Relaxed structures: amorphous N38Si32C30 at 3.120 g/cm³

A learned potential made each cell by melting and quenching, and DFT then relaxed it at 0 K.

A cell of the glass, at a fixed density (30 C, 38 N and 32 Si atoms), relaxed in r2SCAN+rVV10:
100
Lattice="9.8421 0 0 0 9.8421 0 0 0 9.8421" pbc="T T T"
Si 7.3 4.573 0.035
N 7.792 8.461 0.026
C 0.259 0.127 0.139
Si 1.949 9.108 0.274
N 3.124 0.511 0.418
N 8.935 4.404 0.351
N 6.733 6.14 0.397
Si 6.293 9.134 0.372
C 0.339 1.565 0.644
C 4.033 7.475 0.816
Si 7.76 1.874 0.857
Si 4.895 2.904 1.009
N 3.677 4.138 1.017
N 0.101 7.191 1.048
Si 9.151 8.757 1.108
N 6.626 3.406 1.213
N 6.766 0.59 1.358
C 5.321 7.908 1.439
C 6.013 6.572 1.46
C 2.88 7.942 1.637
C 9.331 2.118 1.792
Si 9.476 3.972 2.04
Si 3.099 0.921 2.119
N 4.598 1.775 2.268
N 2.473 6.658 2.257
N 1.11 4.686 2.413
Si 2.833 4.876 2.408
Si 0.781 6.401 2.464
C 5.882 5.793 2.627
C 4.963 8.695 2.732
C 3.399 8.989 2.679
N 9.294 9.391 2.674
Si 5.809 0.613 2.776
Si 6.856 4.238 2.82
N 8.361 4.928 2.973
N 1.884 1.675 3.113
Si 0.09 1.23 3.38
N 3.46 4.072 3.81
C 5.997 6.533 3.799
N 9.784 6.852 3.88
C 5.248 7.85 4.039
N 6.479 3.269 4.11
Si 9.362 8.505 4.111
C 2.935 8.751 4.061
N 6.738 0.657 4.215
Si 8.086 6.255 4.307
Si 2.654 2.551 4.388
N 9.128 2.491 4.525
Si 4.929 3.609 4.699
C 3.883 7.934 4.747
C 0.548 0 4.913
N 7.913 8.002 4.851
Si 6.516 8.928 4.927
C 1.858 9.131 4.935
N 4.188 2.069 5.009
Si 7.477 2.014 5.134
N 1.745 2.662 5.854
N 5.17 4.943 5.862
N 7.984 5.416 5.864
N 2.199 5.549 5.861
C 1.069 5.823 5.999
C 3.369 7.765 6.034
Si 0.033 2.626 6.118
C 9.786 0.255 6.223
Si 4.947 1.132 6.22
C 2.17 8.485 6.161
N 5.676 9.394 6.313
N 6.259 2.221 6.536
C 8.726 1.2 6.627
Si 3.76 5.334 6.705
Si 6.555 5.387 6.849
Si 9.304 5.462 6.904
C 3.871 7.12 7.218
N 3.707 1.138 7.371
Si 2.632 2.512 7.363
N 9.674 3.889 7.405
C 1.491 8.643 7.353
C 0.407 9.492 7.399
Si 5.393 8.245 7.522
N 6.572 7.009 7.605
N 3.433 4.089 7.822
C 8.63 1.037 8.109
Si 6.428 2.617 8.159
N 6.751 4.329 8.259
N 9.154 6.516 8.291
C 9.611 0.175 8.55
C 3.171 7.27 8.469
N 1.661 1.97 8.556
C 1.955 8.016 8.607
N 7.775 1.801 8.934
Si 7.645 7.089 8.926
N 5.286 9.319 8.864
Si 4.192 0.834 8.966
Si 0.336 3.97 9.092
N 5.121 2.246 9.298
N 1.522 5.233 9.294
Si 0.694 6.7 9.346
Si 3.23 4.896 9.358
C 3.904 6.636 9.52
C 0.971 2.402 9.611

A cell of the glass, at a fixed density (30 C, 38 N and 32 Si atoms), relaxed in r2SCAN+rVV10:
100
Lattice="9.8421 0 0 0 9.8421 0 0 0 9.8421" pbc="T T T"
N 0.268 0.289 0.198
C 8.491 6.831 0.158
Si 1.686 1.379 0.324
N 3.831 3.87 0.333
C 1.556 5.438 0.501
N 6.443 4.705 0.635
Si 5.438 3.32 0.688
N 7.477 9.344 0.708
C 4.53 7.431 0.838
C 0.991 6.781 0.88
N 8.949 3.601 1.095
C 3.313 8.168 1.172
N 8.545 6.31 1.416
C 1.976 7.73 1.384
Si 9.034 9.539 1.435
N 5.644 7.536 1.497
C 4.661 0.361 1.617
Si 2.985 4.663 1.652
Si 7.731 4.767 1.724
Si 6.197 9.066 1.833
C 3.405 9.417 1.804
C 0.002 6.745 2.094
C 1.679 2.136 2.151
Si 9.562 2.388 2.186
C 5.221 2.689 2.327
C 1.348 8.565 2.276
N 9.785 8.247 2.402
N 8.774 0.955 2.529
N 1.973 3.548 2.463
C 2.168 9.702 2.533
C 4.806 1.417 2.67
N 4.142 5.365 2.871
C 1.838 1.107 3.232
N 7.017 4.556 3.271
Si 5.27 4.121 3.387
C 0.394 6.024 3.396
N 6.822 9.23 3.383
N 9.435 3.234 3.614
Si 0.914 4.316 3.607
Si 7.848 0.667 3.929
C 4.632 0.972 4.005
N 4.182 8.138 4.01
Si 4.409 6.467 4.205
Si 7.967 3.558 4.318
Si 5.409 9.233 4.342
N 7.111 2.115 4.549
C 1.367 1.212 4.599
N 4.621 3.65 4.975
Si 0.183 6.894 4.977
Si 5.427 2.097 5.064
N 1.544 3.625 5.15
N 1.221 8.285 5.137
N 8.701 9.778 5.212
N 5.823 6.001 5.293
Si 2.948 8.325 5.279
C 1.1 2.325 5.377
Si 0.513 9.747 5.515
N 8.394 4.433 5.704
C 3.26 6.615 5.677
N 8.422 7.122 5.822
Si 3.143 3.987 5.887
N 6.138 8.973 5.92
C 2.338 5.604 6.054
Si 7.38 5.738 6.062
Si 7.819 8.716 6.21
N 0.939 5.855 6.296
N 0.295 2.477 6.532
N 3.49 9.485 6.496
Si 9.822 4.251 6.615
C 5.283 5.844 6.608
N 5.455 1.667 6.692
C 4.101 6.426 6.883
Si 5.134 9.839 6.97
C 0.642 0.277 7.358
C 9.668 1.552 7.416
N 3.603 3.4 7.451
C 6.154 5.06 7.495
Si 5.345 3.115 7.61
Si 2.386 9.597 7.82
N 8.155 9.002 7.878
C 8.438 1.843 8.118
Si 0.744 6.33 8.108
N 9.585 4.806 8.236
N 2.07 7.91 8.18
Si 3.306 6.771 8.437
N 5.442 9.325 8.613
C 7.35 2.014 8.712
Si 9.724 9.073 8.673
Si 2.765 3.774 8.855
N 2.156 5.496 8.909
Si 6.995 8.695 9.044
N 3.019 0.762 9.113
C 5.972 2.234 9.169
Si 6.097 5.786 9.236
N 1.373 2.878 9.317
N 7.344 6.952 9.275
C 9.783 7.327 9.532
Si 4.706 0.725 9.614
N 4.556 6.603 9.585
Si 0.23 4.093 9.74

A cell of the glass, at a fixed density (30 C, 38 N and 32 Si atoms), relaxed in r2SCAN+rVV10:
100
Lattice="9.8421 0 0 0 9.8421 0 0 0 9.8421" pbc="T T T"
C 6.299 0.448 0.091
N 2.983 9.783 0.084
N 8.727 7.16 0.207
N 6.776 3.579 0.313
Si 5.042 3.851 0.311
N 1.513 6.23 0.326
N 1.372 2.134 0.361
N 4.097 2.483 0.731
N 9.363 4.394 0.698
Si 8.959 8.834 0.747
Si 9.782 6.032 0.976
N 8.694 1.787 1.185
Si 2.996 6.153 1.197
Si 5.964 6.514 1.178
Si 8.15 3.376 1.446
N 4.643 5.194 1.398
N 0.675 9.434 1.421
C 6.003 0.597 1.538
Si 2.34 9.124 1.502
Si 0.431 1.313 1.599
Si 4.576 1.603 2.111
N 2.813 7.591 2.211
N 8.005 9.134 2.188
N 7.042 5.852 2.345
N 5.426 7.719 2.325
C 7.005 0.192 2.415
N 2.575 4.849 2.626
N 3.269 0.318 2.684
N 9.702 6.318 2.659
Si 4.21 4.432 3.033
N 8.456 3.701 3.118
N 0.86 1.721 3.231
Si 4.682 8.997 3.236
Si 8.384 5.424 3.301
N 4.689 2.765 3.376
Si 6.086 6.679 3.549
C 0.58 7.108 3.572
C 2.848 7.38 3.583
C 1.824 5.086 3.799
C 6.938 0.387 3.853
C 0.262 8.341 3.941
Si 2.096 0.711 4.037
Si 9.771 2.957 4.023
Si 8.341 8.893 3.96
N 4.975 5.509 4.138
C 1.837 6.529 4.207
N 3.703 8.019 4.344
C 5.605 0.063 4.502
C 0.999 4.305 4.545
C 7.31 7.344 4.748
C 1.152 9.142 4.794
N 8.104 6.077 4.879
Si 4.708 2.011 5.031
Si 7.671 1.358 5.217
N 3.114 1.28 5.268
N 8.866 0.055 5.357
N 8.83 2.609 5.495
C 0.329 0.036 5.675
C 1.949 6.729 5.681
Si 5.043 5.037 5.764
C 5.986 9.116 5.832
N 4.03 3.663 5.899
C 0.548 4.729 5.911
C 6.852 8.045 5.969
Si 3.453 7.668 6.143
N 6.563 4.348 6.213
Si 8.23 4.975 6.209
C 6.19 1.903 6.306
C 1.242 5.893 6.458
N 0.873 0.844 6.677
Si 2.661 0.741 6.814
N 4.571 6.443 6.781
Si 9.675 2.195 6.972
C 0.805 3.716 6.964
C 6.295 3.161 7.146
C 7.729 7.805 7.182
N 3.309 9 7.249
Si 6.258 0.331 7.271
Si 4.348 3.235 7.499
C 8.478 8.906 7.638
N 7.991 0.344 7.725
C 1.418 5.67 7.866
N 3.315 1.883 7.977
N 8.239 5.073 7.981
C 9.794 8.602 8.049
C 1.238 4.274 8.127
C 0.856 7.862 8.426
Si 7.503 3.595 8.533
Si 4.734 6.157 8.482
N 8.928 2.478 8.59
Si 7.824 6.618 8.608
N 4.364 4.471 8.711
C 1.423 6.639 8.812
Si 3.943 8.818 8.917
C 5.566 9.735 8.917
N 6.261 6.45 9.33
Si 8.158 0.901 9.488
Si 0.436 3.392 9.503
N 3.834 7.188 9.529
Si 2.917 1.652 9.635

A cell of the glass, at a fixed density (30 C, 38 N and 32 Si atoms), relaxed in r2SCAN+rVV10:
100
Lattice="9.8421 0 0 0 9.8421 0 0 0 9.8421" pbc="T T T"
N 4.279 7.992 0.002
N 2.728 0.46 0.135
N 8.518 0.703 0.087
Si 9.581 4.019 0.135
C 7.707 4.254 0.187
N 5.067 4.033 0.601
N 6.691 6.797 0.747
Si 6.459 2.941 0.832
N 9.838 8.106 0.815
N 2.661 2.949 1.005
C 2.828 5.807 1.104
Si 5.501 7.939 1.22
Si 9.528 9.821 1.241
N 6.147 9.505 1.319
Si 3.66 4.227 1.557
Si 7.371 5.485 1.597
N 0.177 3.791 1.793
Si 2.6 0.223 1.88
N 0.96 0.923 1.945
C 2.311 6.58 2.035
Si 1.332 2.601 2.078
N 8.794 6.012 2.331
N 6.884 2.2 2.393
Si 9.133 7.655 2.372
N 8.456 9.289 2.483
Si 7.02 0.408 2.605
N 3.959 0.79 2.855
N 6.463 4.95 2.929
C 1.903 7.455 2.921
N 5.154 7.485 2.851
Si 9.638 4.723 3.168
C 2.614 8.701 3.204
N 3.923 4.686 3.261
N 2.178 2.838 3.513
Si 7.117 3.493 3.591
Si 5.143 5.865 3.596
C 0.592 7.544 3.636
Si 4.418 8.951 3.605
Si 3.211 1.651 4.13
N 1.138 5.108 4.119
N 6.275 0.045 4.154
N 8.668 3.791 4.153
Si 2.575 4.273 4.244
C 0.56 8.715 4.427
C 1.84 9.29 4.482
C 1.84 0.817 4.936
C 9.239 9.212 4.949
C 6.802 8.867 5.012
N 6.393 3.197 5.091
Si 0.928 6.436 5.124
C 9.217 0.761 5.209
C 8.07 8.409 5.226
Si 6.057 1.489 5.314
N 4.298 1.858 5.335
N 4.411 8.627 5.291
C 0.689 1.395 5.381
N 8.159 1.515 5.352
C 5.225 5.892 5.552
Si 8.777 3.19 5.885
N 2.868 4.282 5.936
N 0.589 2.621 6.005
C 9.207 6.221 5.982
N 2.379 6.912 6.012
C 8.249 7.178 6.018
C 5.678 8.396 5.951
Si 2.832 8.587 6.011
C 5.95 6.963 6.182
Si 6.116 4.373 6.262
Si 3.545 5.721 6.484
C 8.969 4.956 6.81
Si 3.893 1.333 6.93
C 5.729 0.865 7.004
Si 1.667 3.539 6.996
C 7.163 6.733 6.984
C 0.654 9.213 7.205
C 6.024 9.313 7.188
C 7.485 5.249 7.323
N 3.238 9.561 7.379
N 5.403 3.476 7.549
N 8.124 2.467 7.664
C 0.362 4.799 7.704
N 2.757 2.378 7.837
N 0.18 0.234 7.855
Si 6.472 2.179 7.943
N 3.976 5.64 8.203
C 7.075 7.485 8.279
C 6.672 8.856 8.286
Si 9.202 1.579 8.602
Si 5.233 4.592 8.821
C 7.07 5.159 8.842
N 2.039 7.646 8.836
Si 3.123 9.021 8.98
N 0.341 5.421 9.089
N 0.541 2.561 9.326
C 7.026 6.577 9.264
Si 2.241 2.079 9.435
Si 3.296 6.629 9.413
N 6.124 1.723 9.536
Si 0.657 7.047 9.526
Si 6.862 0.195 9.708

A cell of the glass, at a fixed density (30 C, 38 N and 32 Si atoms), relaxed in r2SCAN+rVV10:
100
Lattice="9.8421 0 0 0 9.8421 0 0 0 9.8421" pbc="T T T"
N 6.061 8.22 0.142
Si 7.933 4.928 0.15
Si 2.97 6.317 0.226
N 9.081 8.886 0.377
N 6.322 5.382 0.519
C 9.57 1.514 0.699
C 1.478 9.777 0.662
N 1.289 6.312 0.799
Si 9.435 7.208 0.82
C 3.711 0.733 1.034
C 0.069 0.034 1.058
Si 5.545 9.794 1.127
N 9.057 4.376 1.33
Si 5.978 6.935 1.345
Si 0.966 4.725 1.553
C 2.397 0.161 1.685
N 4.162 6.431 1.694
Si 3.64 2.505 1.843
N 5.095 3.469 1.767
N 2.24 3.554 1.858
C 9.129 2.133 1.961
N 6.376 0.914 2.338
C 8.451 3.43 2.273
Si 6.454 2.64 2.461
C 8.498 6.99 2.455
C 0.151 0.019 2.616
C 7.195 6.61 2.646
N 5.247 8.604 2.585
Si 4.922 5.001 2.685
C 1.65 0.272 2.875
C 9.445 1.333 3.005
N 1.111 5.145 3.201
Si 4.018 7.522 3.234
N 3.528 2.338 3.542
C 6.253 5.94 3.55
N 9.301 7.23 3.596
Si 2.533 3.783 3.72
N 8.538 4.023 3.694
Si 6.109 9.691 3.686
N 2.347 7.775 3.812
Si 1.046 6.697 3.935
N 3.796 4.993 4.019
Si 9.083 8.855 4.016
C 1.998 0.659 4.221
N 6.124 2.715 4.191
C 9.606 1.646 4.381
Si 0.143 4.527 4.499
N 7.546 9.441 4.662
Si 4.62 1.971 4.776
N 4.943 0.266 4.899
C 1.031 1.369 4.893
Si 7.467 3.42 4.887
C 5.788 6.248 4.996
C 4.618 7.218 4.987
Si 1.934 8.952 5.098
C 4.236 5.745 5.212
C 1.481 3.524 5.316
C 8.736 2.1 5.428
N 0.745 5.979 5.446
N 0.239 8.806 5.436
Si 4.499 8.82 5.982
C 1.115 2.247 6.13
Si 7.763 0.643 6.164
N 3.967 2.553 6.253
N 7.219 4.36 6.254
Si 1.732 4.998 6.398
C 9.545 2.506 6.532
N 3.475 5.343 6.458
Si 6.854 6.061 6.523
N 2.842 8.841 6.529
N 8.4 6.783 6.818
Si 9.314 8.242 6.832
N 6.651 1.667 6.982
C 1.877 1.85 7.333
C 3.265 1.826 7.284
Si 3.938 3.922 7.371
N 5.429 9.041 7.409
Si 6.865 3.293 7.535
N 8.33 9.49 7.515
N 0.689 4.774 7.834
N 5.775 6.328 7.904
N 0.724 7.657 7.887
Si 9.599 6.219 7.989
Si 5.686 0.817 8.106
Si 2.227 8.457 8.104
Si 9.547 3.347 8.172
N 5.393 3.673 8.193
C 4.01 1.328 8.396
C 1.223 1.325 8.536
Si 5.156 7.786 8.529
N 7.983 3.767 8.73
N 3.446 7.666 9.037
Si 5.262 5.088 9.07
C 1.963 0.246 9.193
N 3.561 4.944 9.227
Si 7.796 9.403 9.202
C 0.238 1.994 9.29
C 3.321 0.791 9.44
N 8.711 6.319 9.427
N 6.563 0.708 9.561

A cell of the glass, at a fixed density (30 C, 38 N and 32 Si atoms), relaxed in r2SCAN+rVV10:
100
Lattice="9.8421 0 0 0 9.8421 0 0 0 9.8421" pbc="T T T"
Si 9.733 9.103 0.004
N 2.559 3.787 0.107
C 0.246 6.586 0.134
N 4.327 8.464 0.138
C 0.295 5.156 0.219
C 9.031 7.415 0.436
C 9.082 4.31 0.582
Si 4.077 4.404 0.602
Si 6.514 1.261 0.705
Si 9.518 2.55 0.749
N 2.821 0.731 0.997
Si 2.189 2.355 1.028
N 6.876 9.436 0.955
C 7.829 7.059 1.064
N 8.072 1.855 1.285
C 7.871 4.606 1.272
Si 4.008 7.236 1.345
C 7.304 5.839 1.426
N 0.37 9.556 1.651
N 0.835 2.707 2.008
N 4.327 5.358 2.116
Si 7.026 8.3 2.107
Si 2.049 9.469 2.06
N 3.564 2.922 2.168
N 2.647 7.792 2.219
C 5.813 2.015 2.29
Si 7.078 3.531 2.629
C 8.121 1.435 2.743
Si 5.896 5.844 2.658
N 5.481 7.564 2.665
C 4.445 1.982 2.856
Si 9.183 9.809 2.976
C 6.683 1.138 3.089
Si 3.364 4.323 3.199
N 1.863 5.115 3.211
Si 0.482 3.769 3.312
N 8.157 8.469 3.372
C 8.472 2.809 3.531
N 9.302 5.313 3.477
N 2.473 0.302 3.569
C 3.762 0.905 3.619
Si 2.131 6.801 3.6
N 6.354 4.723 3.818
C 6.225 0.268 3.998
C 9.075 6.192 4.211
Si 4.82 8.016 4.327
C 4.78 0.068 4.376
N 0.097 0.427 4.399
C 4.266 2.135 4.471
N 1.003 7.721 4.473
N 3.609 6.818 4.59
Si 1.469 9.335 4.74
N 1.154 3.093 4.763
C 3.952 3.571 4.816
Si 7.359 8.946 4.862
C 8.406 2.833 5.069
Si 0.053 1.872 5.253
N 6.182 7.8 5.329
Si 5.561 4.349 5.377
C 4.584 1.055 5.602
Si 2.431 3.572 5.796
Si 9.376 7.147 5.806
C 7.3 2.351 5.876
N 8.558 8.627 6.057
Si 3.65 6.238 6.237
N 2 9.481 6.324
C 7.031 1.104 6.389
N 6.645 3.492 6.375
Si 8.307 4.283 6.355
N 5.24 5.651 6.462
N 8.057 5.982 6.48
N 2.424 5.087 6.554
Si 3.038 0.941 6.719
C 5.605 1.028 6.691
Si 6.547 6.785 6.669
N 9.78 1.302 6.868
N 2.282 2.433 7.049
Si 8.536 0.188 7.056
N 0.668 6.915 7.078
N 3.489 7.531 7.328
N 9.764 4.016 7.362
Si 1.869 8.153 7.396
Si 1.065 5.305 7.578
Si 0.706 2.435 7.832
C 5.158 0.858 7.955
N 3.803 0.592 8.197
N 6.238 7.666 8.196
Si 4.587 7.392 8.647
N 8.508 9.495 8.674
N 6.03 0.709 8.986
N 6.536 3.327 9.121
Si 6.889 9.034 9.116
C 1.574 8.605 9.154
N 0.74 1.941 9.437
C 2.419 6.115 9.539
Si 3.167 9.614 9.528
C 1.667 4.838 9.589
C 3.87 6.022 9.612
C 1.502 7.163 9.609
C 5.549 3.645 9.654
